Relaxed structures: Fm-3m CaO(100) on Imm2 SrSi6N8(100)

4 cells of CaO(100) on 1 of SrSi6N8(100), with [001] along [001]; the film is strained by +0.3% and −3.3% in the plane and +1.0% along its normal. The learned potential PET-MAD placed the film on the substrate, for up to three pairs of terminations. DFT then relaxed up to 6 Å on each side of the interface, with the rest of the substrate held and the rest of the film rigid, and the same atoms of each slab alone.

The interface (32 Ca, 40 N, 32 O, 30 Si and 5 Sr atoms), relaxed in r2SCAN+rVV10:
139
Lattice="4.8067 0 0 0 9.2684 0 0 0 51.84" pbc="T T F"
N 0.351 4.637 6.504
N 3.149 2.546 7.323
Si 4.588 3.321 7.297
Si 4.583 5.946 7.303
N 3.149 6.727 7.323
Si 2.374 3.364 8.599
Si 2.373 5.908 8.599
N 0.699 2.849 8.685
N 0.699 6.42 8.689
Sr 4.745 9.264 8.962
N 3.056 2.812 10.143
N 3.057 6.452 10.146
Si 4.763 3.138 10.291
Si 4.765 6.125 10.294
N 2.616 9.266 10.323
N 0.305 4.631 10.947
Si 2.351 1.507 11.039
Si 2.351 7.758 11.039
N 0.641 1.814 11.195
N 0.641 7.451 11.198
Si 4.715 1.177 12.633
N 3.054 1.702 12.633
Sr 2.403 4.634 12.633
N 3.054 7.567 12.633
Si 4.715 8.091 12.633
N 0.646 1.829 14.065
N 0.646 7.439 14.065
Si 2.349 1.487 14.233
Si 2.349 7.781 14.233
N 0.268 4.634 14.271
N 2.671 0 14.927
Si 4.753 3.147 14.965
Si 4.753 6.121 14.965
N 3.05 2.805 15.134
N 3.05 6.463 15.134
Sr 0 0 16.565
N 0.65 2.933 16.565
Si 2.312 3.457 16.565
Si 2.312 5.812 16.565
N 0.65 6.336 16.565
N 3.05 2.805 17.996
N 3.05 6.463 17.996
N 2.671 0 18.202
Si 4.753 3.147 18.165
Si 4.753 6.121 18.165
Si 2.349 1.487 18.896
N 0.268 4.634 18.859
Si 2.349 7.781 18.896
N 0.646 1.829 19.065
N 0.646 7.439 19.065
Si 4.715 1.177 20.496
N 3.054 1.702 20.496
Sr 2.403 4.634 20.496
N 3.054 7.567 20.496
Si 4.715 8.091 20.496
N 0.643 1.825 21.925
N 0.643 7.443 21.925
Si 2.357 1.519 22.099
Si 2.357 7.748 22.098
N 0.357 4.634 22.3
N 2.626 0 22.794
Si 4.769 3.123 22.905
Si 4.769 6.145 22.905
N 3.057 2.826 22.988
N 3.056 6.442 22.988
Sr 0.064 0 24.014
N 0.699 2.696 24.468
Si 2.317 3.398 24.511
Si 2.317 5.87 24.511
N 0.699 6.572 24.468
N 3.096 2.617 25.793
N 3.097 6.652 25.793
Si 4.698 3.073 25.998
Si 4.698 6.195 25.998
N 0.317 4.634 26.355
O 0.284 2.251 27.509
O 0.284 7.017 27.509
Ca 2.584 2.368 27.965
Ca 2.584 6.901 27.965
Ca 0.2 0 28.207
O 2.616 0 28.442
Ca 0.265 4.634 28.534
O 2.665 4.634 28.689
O 0.217 0 30.694
Ca 2.62 0 30.712
O 2.623 2.299 30.936
O 0.233 4.634 30.923
Ca 2.637 4.634 30.88
O 2.623 6.969 30.936
Ca 0.22 2.302 30.983
Ca 0.22 6.966 30.983
Ca 0.222 0 33.3
O 2.625 0 33.3
O 0.222 2.317 33.3
Ca 2.625 2.317 33.3
Ca 0.222 4.634 33.3
O 2.625 4.634 33.3
O 0.222 6.951 33.3
Ca 2.625 6.951 33.3
O 0.222 0 35.721
Ca 2.625 0 35.721
Ca 0.222 2.317 35.721
O 2.625 2.317 35.721
O 0.222 4.634 35.721
Ca 2.625 4.634 35.721
Ca 0.222 6.951 35.721
O 2.625 6.951 35.721
Ca 0.222 0 38.143
O 2.625 0 38.143
O 0.222 2.317 38.143
Ca 2.625 2.317 38.143
Ca 0.222 4.634 38.143
O 2.625 4.634 38.143
O 0.222 6.951 38.143
Ca 2.625 6.951 38.143
O 0.222 0 40.564
Ca 2.625 0 40.564
Ca 0.222 2.317 40.564
O 2.625 2.317 40.564
O 0.222 4.634 40.564
Ca 2.625 4.634 40.564
Ca 0.222 6.951 40.564
O 2.625 6.951 40.564
O 2.624 -0.001 42.959
O 0.221 2.317 42.959
Ca 2.627 2.316 42.972
Ca 0.224 4.633 42.972
O 2.624 4.634 42.959
Ca 2.627 6.95 42.972
O 0.221 6.951 42.959
Ca 0.224 9.267 42.972
O 2.625 2.314 45.325
O 0.222 4.631 45.325
O 2.625 6.948 45.325
O 0.222 9.265 45.325
Ca 0.223 2.314 45.362
Ca 2.627 4.631 45.362
Ca 0.223 6.948 45.362
Ca 2.627 9.265 45.362

The strained slab of Fm-3m CaO(100) alone (32 Ca and 32 O atoms), relaxed in r2SCAN+rVV10:
64
Lattice="4.8067 0 0 0 9.2684 0 0 0 30.24" pbc="T T F"
Ca 0.208 0 6.7
O 2.611 0 6.724
O 0.208 2.317 6.724
Ca 2.611 2.317 6.7
Ca 0.208 4.635 6.7
O 2.611 4.635 6.724
O 0.208 6.952 6.724
Ca 2.611 6.952 6.7
O 0.208 0.001 9.073
Ca 2.611 0.001 9.083
Ca 0.208 2.318 9.083
O 2.611 2.318 9.073
O 0.208 4.635 9.073
Ca 2.611 4.635 9.083
Ca 0.208 6.952 9.083
O 2.611 6.952 9.073
Ca 0.208 0.002 11.488
O 2.611 0.002 11.488
O 0.208 2.319 11.488
Ca 2.611 2.319 11.488
Ca 0.208 4.636 11.488
O 2.611 4.636 11.488
O 0.208 6.953 11.488
Ca 2.611 6.953 11.488
O 0.208 0.002 13.91
Ca 2.611 0.002 13.91
Ca 0.208 2.319 13.91
O 2.611 2.319 13.91
O 0.208 4.636 13.91
Ca 2.611 4.636 13.91
Ca 0.208 6.953 13.91
O 2.611 6.953 13.91
Ca 0.208 0.002 16.331
O 2.611 0.002 16.331
O 0.208 2.319 16.331
Ca 2.611 2.319 16.331
Ca 0.208 4.636 16.331
O 2.611 4.636 16.331
O 0.208 6.953 16.331
Ca 2.611 6.953 16.331
O 0.208 0.002 18.752
Ca 2.611 0.002 18.752
Ca 0.208 2.319 18.752
O 2.611 2.319 18.752
O 0.208 4.636 18.752
Ca 2.611 4.636 18.752
Ca 0.208 6.953 18.752
O 2.611 6.953 18.752
O 2.61 0.001 21.148
O 0.207 2.318 21.148
O 2.61 4.635 21.148
O 0.207 6.952 21.148
Ca 0.21 0 21.161
Ca 2.613 2.317 21.161
Ca 0.21 4.634 21.161
Ca 2.613 6.951 21.161
O 2.611 2.316 23.514
O 0.207 4.633 23.514
O 2.611 6.95 23.514
O 0.207 9.267 23.514
Ca 0.209 2.316 23.55
Ca 2.612 4.633 23.55
Ca 0.209 6.95 23.55
Ca 2.612 9.267 23.55
